Relaxed structures from a DFT study of the gas-phase protolysis Rh(CH2CHCH2)3 + (CH3)3CNH2 → Rh((CH3)3CNH)(CH2CHCH2)2 + CH3CHCH2

They can include metastable forms and fragments. Learned potentials proposed many of the starting structures.

A free molecule (10 C, 20 H, 1 N and 1 Rh atoms, singlet), relaxed in ωB97X-D3(BJ):
32
pbc="F F F"
Rh 1.055 0.364 0.445
C 1.131 0.638 2.632
H 2.06 1.195 2.771
H 0.244 1.049 3.123
C 1.141 -0.708 2.258
H 0.25 -1.325 2.407
C 2.164 -1.142 1.346
H 2.06 -2.138 0.903
H 3.2 -0.83 1.522
C 2.883 1.471 0.136
H 3.779 1.278 0.735
H 2.543 2.513 0.133
C 2.616 0.642 -0.979
H 3.228 -0.25 -1.152
C 1.383 0.784 -1.657
H 1.111 0.06 -2.43
H 0.961 1.787 -1.785
C -2.042 0.779 -1.687
H -2.338 1.75 -1.262
H -1.098 0.918 -2.23
H -2.809 0.463 -2.414
C -1.884 -0.26 -0.567
C -1.444 -1.607 -1.163
H -0.456 -1.505 -1.637
H -2.161 -1.971 -1.918
H -1.358 -2.365 -0.368
C -3.241 -0.439 0.13
H -3.17 -1.19 0.935
H -4.015 -0.777 -0.578
H -3.576 0.513 0.573
N -0.904 0.201 0.427
H -1.311 0.105 1.349

The products' complex (13 C, 26 H, 1 N and 1 Rh atoms, singlet), relaxed in ωB97X-D3(BJ):
41
pbc="F F F"
Rh 0.097 0.164 1.001
C -0.692 -0.691 2.884
H -0.38 -1.734 2.867
H -0.535 -0.18 3.839
C -1.735 -0.237 2.055
H -2.256 0.68 2.347
C -1.896 -0.69 0.718
H -2.62 -0.157 0.097
H -1.792 -1.747 0.475
C 0.305 -3.207 1.047
H 0.597 -3.326 2.101
H 0.711 -4.072 0.497
C 0.876 -1.953 0.434
H 0.762 -1.87 -0.647
C 1.882 -1.223 1.032
H 2.603 -0.663 0.435
H 2.187 -1.449 2.059
C -0.477 2.226 1.082
H -1.476 2.509 1.425
H -0.176 2.594 0.102
C 0.536 2.001 2.053
H 0.274 1.962 3.115
C 1.78 1.511 1.638
H 2.158 1.775 0.647
H 2.5 1.186 2.393
C 0.837 1.161 -3.289
H 1.71 0.495 -3.396
H 1.208 2.175 -3.074
H 0.304 1.174 -4.255
C -0.074 0.676 -2.145
C -0.587 -0.73 -2.515
H -1.222 -1.14 -1.718
H -1.175 -0.712 -3.448
H 0.258 -1.421 -2.676
C -1.269 1.632 -2.051
H -1.916 1.375 -1.201
H -1.876 1.588 -2.971
H -0.927 2.67 -1.921
N 0.726 0.734 -0.913
H 1.563 0.189 -1.107
H -0.791 -3.277 0.978
